Relaxed structures: Fm-3m LiBr(100) on I-42d CuGaS2(110)

8 cells of LiBr(100) on 3 of CuGaS2(110), with [01-1] along [1-10]; the film is strained by +2.0% and −2.5% in the plane and +0.4% along its normal. The learned potential PET-MAD placed the film on the substrate, for up to three pairs of terminations. DFT then relaxed up to 6 Å on each side of the interface, with the rest of the substrate held and the rest of the film rigid, and the same atoms of each slab alone.

The interface (56 Br, 36 Cu, 36 Ga, 56 Li and 72 S atoms), relaxed in r2SCAN+rVV10:
256
Lattice="4.3727 6.0972 0 -14.9392 6.0972 0 0 0 53.76" pbc="T T F"
S -3.189 2.336 6.868
S -11.691 8.434 6.868
S -5.254 8.434 6.868
S -7.486 5.406 7.193
S -1.048 5.406 7.193
S -9.55 11.504 7.193
Cu -7.807 3.237 7.722
Cu -1.369 3.237 7.722
Ga -12.011 6.47 7.713
Ga -5.573 6.471 7.713
Ga 0.864 6.471 7.713
Cu -9.871 9.334 7.722
Cu -4.084 2.87 8.89
Cu -12.586 8.968 8.89
Cu -6.149 8.968 8.89
S 0.088 2.283 9.101
S -10.68 5.25 9.068
S -4.242 5.25 9.068
S 2.195 5.25 9.068
Ga -8.563 6.092 9.065
Ga -2.126 6.092 9.065
Ga 4.312 6.092 9.065
S -8.414 8.38 9.101
S -1.976 8.38 9.101
S -3.174 2.287 10.934
Ga -7.451 3.061 10.944
Ga -1.013 3.061 10.944
Cu -11.732 6.092 10.93
Cu -5.294 6.093 10.93
Cu 1.143 6.093 10.93
S -11.676 8.384 10.934
S -5.239 8.384 10.934
Ga -9.515 9.158 10.944
S -7.455 5.346 10.952
S -1.018 5.346 10.952
S -9.52 11.443 10.952
Cu 0 0 12.82
S 0.029 2.285 12.822
Ga -4.251 3.049 12.82
Ga 2.186 3.049 12.82
S -10.657 5.336 12.819
S -4.219 5.337 12.819
S 2.218 5.337 12.819
Cu -8.502 6.097 12.82
Cu -2.065 6.097 12.82
S -8.472 8.382 12.822
S -2.035 8.382 12.822
Ga -6.316 9.146 12.82
S -3.187 2.288 14.698
Cu -7.47 3.049 14.696
Cu -1.032 3.049 14.696
S -7.44 5.334 14.694
S -1.003 5.334 14.694
Ga -11.721 6.097 14.696
Ga -5.283 6.097 14.696
Ga 1.154 6.097 14.696
S -11.689 8.385 14.698
S -5.252 8.385 14.698
Cu -9.534 9.146 14.696
S -9.505 11.431 14.694
Ga 0 0 16.572
S 0.031 2.288 16.57
Cu -4.251 3.049 16.572
Cu 2.186 3.049 16.572
S -10.659 5.334 16.574
S -4.221 5.334 16.574
S 2.216 5.334 16.574
Ga -8.502 6.097 16.572
Ga -2.065 6.097 16.572
S -8.47 8.385 16.57
S -2.033 8.385 16.57
Cu -6.316 9.146 16.572
S -3.189 2.285 18.446
Ga -7.47 3.049 18.448
Ga -1.032 3.049 18.448
S -7.438 5.337 18.449
S -1.001 5.337 18.449
Cu -11.721 6.097 18.448
Cu -5.283 6.097 18.448
Cu 1.154 6.097 18.448
S -11.691 8.382 18.446
S -5.254 8.382 18.446
Ga -9.534 9.146 18.448
S -9.503 11.434 18.449
Cu 0 0 20.324
S 0.029 2.285 20.325
Ga -4.251 3.049 20.324
Ga 2.186 3.049 20.324
S -10.657 5.336 20.322
S -4.219 5.337 20.322
S 2.218 5.337 20.322
Cu -8.502 6.097 20.324
Cu -2.065 6.097 20.324
S -8.472 8.382 20.325
S -2.035 8.382 20.325
Ga -6.316 9.146 20.324
S -3.187 2.288 22.201
Cu -7.47 3.049 22.199
Cu -1.032 3.049 22.199
S -7.44 5.334 22.198
S -1.003 5.334 22.198
Ga -11.721 6.097 22.199
Ga -5.283 6.097 22.199
Ga 1.154 6.097 22.199
S -11.689 8.385 22.201
S -5.252 8.385 22.201
Cu -9.534 9.146 22.199
S -9.505 11.431 22.198
S 0.03 2.282 24.069
Cu -4.264 3.045 24.071
S -10.656 5.346 24.088
S -4.21 5.321 24.064
S 2.239 5.319 24.07
Ga -14.916 6.09 24.08
Ga -8.495 6.098 24.069
Ga -2.067 6.104 24.067
S -8.478 8.39 24.077
S -2.036 8.382 24.065
Cu -12.744 9.121 24.11
Cu -6.328 9.159 24.068
S -3.233 2.235 25.941
Ga -1.116 3.046 25.908
S -7.365 5.318 25.893
S -0.978 5.324 25.922
S -5.227 8.334 25.895
S -9.424 11.428 25.946
Cu 1.207 6.027 25.994
Cu -5.214 6.063 25.984
S -11.662 8.336 25.987
Ga -9.497 9.135 25.999
Ga -3.098 9.138 25.954
Cu -11.603 6.033 26.081
Cu -0.29 0.179 27.34
Ga 1.918 3.389 27.357
Cu -8.765 6.186 27.366
Cu -2.282 6.158 27.527
Ga -6.353 9.24 27.629
Ga -4.329 3.183 27.71
S -0.035 2.357 27.805
S -8.435 8.344 27.849
S -2.047 8.371 27.824
S -4.305 5.367 27.922
S -10.654 5.305 28.015
S 2.151 5.456 27.967
Br -5.237 8.294 29.865
Br -3.522 2.463 29.958
Li -0.91 3.046 30.332
Li -4.666 5.595 30.306
Br -1.455 5.641 30.289
Li 1.187 5.916 30.317
Li -2.559 8.667 30.276
Br -7.242 5.141 30.409
Li -9.987 4.918 30.464
Li -7.814 7.806 30.717
Br -0.543 0.404 30.813
Br 1.649 3.378 30.8
Br -10.346 7.429 30.814
Br -8.151 10.406 30.866
Li -12.914 6.868 30.978
Li -10.709 10.028 30.97
Li -1.604 5.74 32.926
Br -4.363 5.412 33.016
Br -2.196 8.44 33.005
Li -7.077 5.017 33.105
Br -1.227 3.147 33.317
Br -9.693 4.59 33.337
Br 0.98 6.211 33.312
Li -0.693 0.475 33.389
Li -3.825 2.713 33.443
Li 1.496 3.512 33.419
Li -10.25 7.309 33.418
Br -7.474 7.653 33.352
Li -8.04 10.363 33.431
Br -12.916 6.929 33.531
Li -4.849 8.08 33.501
Br -10.744 9.983 33.527
Br -0.67 0.449 36.094
Br -3.859 2.735 36.094
Li -1.172 3.116 36.094
Br 1.516 3.497 36.094
Li -9.734 4.64 36.094
Br -7.047 5.021 36.094
Li -4.36 5.402 36.094
Br -1.672 5.784 36.094
Li 1.015 6.165 36.094
Li -12.922 6.927 36.094
Br -10.235 7.308 36.094
Li -7.548 7.689 36.094
Br -4.861 8.07 36.094
Li -2.173 8.451 36.094
Li -10.736 9.975 36.094
Br -8.049 10.357 36.094
Li -0.67 0.449 38.824
Li -3.859 2.735 38.824
Br -1.172 3.116 38.824
Li 1.516 3.497 38.824
Br -9.734 4.64 38.824
Li -7.047 5.021 38.824
Br -4.36 5.402 38.824
Li -1.672 5.784 38.824
Br 1.015 6.165 38.824
Br -12.922 6.927 38.824
Li -10.235 7.308 38.824
Br -7.548 7.689 38.824
Li -4.861 8.07 38.824
Br -2.173 8.451 38.824
Br -10.736 9.975 38.824
Li -8.049 10.357 38.824
Br -0.67 0.449 41.555
Br -3.859 2.735 41.555
Li -1.172 3.116 41.555
Br 1.516 3.497 41.555
Li -9.734 4.64 41.555
Br -7.047 5.021 41.555
Li -4.36 5.402 41.555
Br -1.672 5.784 41.555
Li 1.015 6.165 41.555
Li -12.922 6.927 41.555
Br -10.235 7.308 41.555
Li -7.548 7.689 41.555
Br -4.861 8.07 41.555
Li -2.173 8.451 41.555
Li -10.736 9.975 41.555
Br -8.049 10.357 41.555
Br -1.168 3.114 44.241
Br -9.731 4.639 44.241
Br -4.356 5.401 44.241
Br 1.018 6.163 44.241
Br -12.919 6.925 44.241
Br -7.545 7.687 44.241
Br -2.17 8.45 44.241
Br -10.733 9.974 44.241
Li -0.657 0.455 44.324
Li -3.845 2.741 44.324
Li 1.529 3.504 44.324
Li -7.034 5.028 44.324
Li -1.659 5.79 44.324
Li -10.222 7.314 44.324
Li -4.847 8.076 44.324
Li -8.035 10.363 44.324
Li -1.173 3.12 46.804
Li -9.735 4.645 46.804
Li -4.361 5.407 46.804
Li 1.014 6.169 46.804
Li -12.924 6.931 46.804
Li -7.549 7.693 46.804
Li -2.175 8.456 46.804
Li -10.737 9.98 46.804
Br -0.672 0.449 47.04
Br -3.86 2.736 47.04
Br 1.515 3.498 47.04
Br -7.048 5.022 47.04
Br -1.674 5.785 47.04
Br -10.236 7.309 47.04
Br -4.862 8.071 47.04
Br -8.05 10.358 47.04

The strained slab of Fm-3m LiBr(100) alone (56 Br and 56 Li atoms), relaxed in r2SCAN+rVV10:
112
Lattice="4.3727 6.0972 0 -14.9392 6.0972 0 0 0 30.24" pbc="T T F"
Br -0.605 0.4 6.907
Br -3.792 2.692 6.901
Br 1.584 3.446 6.908
Br -6.977 4.979 6.906
Br -1.601 5.735 6.904
Br -10.172 7.248 6.903
Br -4.789 8.025 6.907
Br -7.987 10.302 6.904
Li -1.108 3.071 7.146
Li -9.677 4.618 7.149
Li -4.295 5.36 7.145
Li 1.076 6.119 7.148
Li -12.862 6.881 7.148
Li -7.475 7.644 7.148
Li -2.105 8.407 7.145
Li -10.673 9.927 7.152
Li -0.595 0.4 9.611
Li -3.79 2.695 9.602
Li 1.577 3.458 9.611
Li -6.978 4.981 9.607
Li -1.605 5.744 9.608
Li -10.166 7.26 9.605
Li -4.79 8.031 9.594
Li -7.979 10.311 9.604
Br -1.103 3.071 9.706
Br -9.665 4.593 9.704
Br -4.292 5.359 9.704
Br 1.082 6.119 9.705
Br -12.854 6.874 9.707
Br -7.478 7.644 9.705
Br -2.102 8.406 9.705
Br -10.669 9.925 9.706
Br -0.603 0.402 12.393
Br -3.792 2.688 12.393
Li -1.104 3.069 12.393
Br 1.583 3.45 12.393
Li -9.667 4.594 12.393
Br -6.98 4.975 12.393
Li -4.293 5.356 12.393
Br -1.605 5.737 12.393
Li 1.082 6.118 12.393
Li -12.855 6.88 12.393
Br -10.168 7.261 12.393
Li -7.481 7.642 12.393
Br -4.793 8.023 12.393
Li -2.106 8.404 12.393
Li -10.669 9.929 12.393
Br -7.982 10.31 12.393
Li -0.603 0.402 15.123
Li -3.792 2.688 15.123
Br -1.104 3.069 15.123
Li 1.583 3.45 15.123
Br -9.667 4.594 15.123
Li -6.98 4.975 15.123
Br -4.293 5.356 15.123
Li -1.605 5.737 15.123
Br 1.082 6.118 15.123
Br -12.855 6.88 15.123
Li -10.168 7.261 15.123
Br -7.481 7.642 15.123
Li -4.793 8.023 15.123
Br -2.106 8.404 15.123
Br -10.669 9.929 15.123
Li -7.982 10.31 15.123
Br -0.603 0.402 17.854
Br -3.792 2.688 17.854
Li -1.104 3.069 17.854
Br 1.583 3.45 17.854
Li -9.667 4.594 17.854
Br -6.98 4.975 17.854
Li -4.293 5.356 17.854
Br -1.605 5.737 17.854
Li 1.082 6.118 17.854
Li -12.855 6.88 17.854
Br -10.168 7.261 17.854
Li -7.481 7.642 17.854
Br -4.793 8.023 17.854
Li -2.106 8.404 17.854
Li -10.669 9.929 17.854
Br -7.982 10.31 17.854
Br -1.101 3.068 20.54
Br -9.664 4.592 20.54
Br -4.289 5.354 20.54
Br 1.085 6.116 20.54
Br -12.852 6.878 20.54
Br -7.478 7.641 20.54
Br -2.103 8.403 20.54
Br -10.666 9.927 20.54
Li -0.59 0.408 20.623
Li -3.778 2.695 20.623
Li 1.596 3.457 20.623
Li -6.966 4.981 20.623
Li -1.592 5.743 20.623
Li -10.155 7.268 20.623
Li -4.78 8.03 20.623
Li -7.968 10.316 20.623
Li -1.106 3.074 23.103
Li -9.668 4.598 23.103
Li -4.294 5.36 23.103
Li 1.081 6.122 23.103
Li -12.857 6.884 23.103
Li -7.482 7.647 23.103
Li -2.107 8.409 23.103
Li -10.67 9.933 23.103
Br -0.605 0.403 23.339
Br -3.793 2.689 23.339
Br 1.582 3.451 23.339
Br -6.981 4.976 23.339
Br -1.607 5.738 23.339
Br -10.169 7.262 23.339
Br -4.795 8.024 23.339
Br -7.983 10.311 23.339
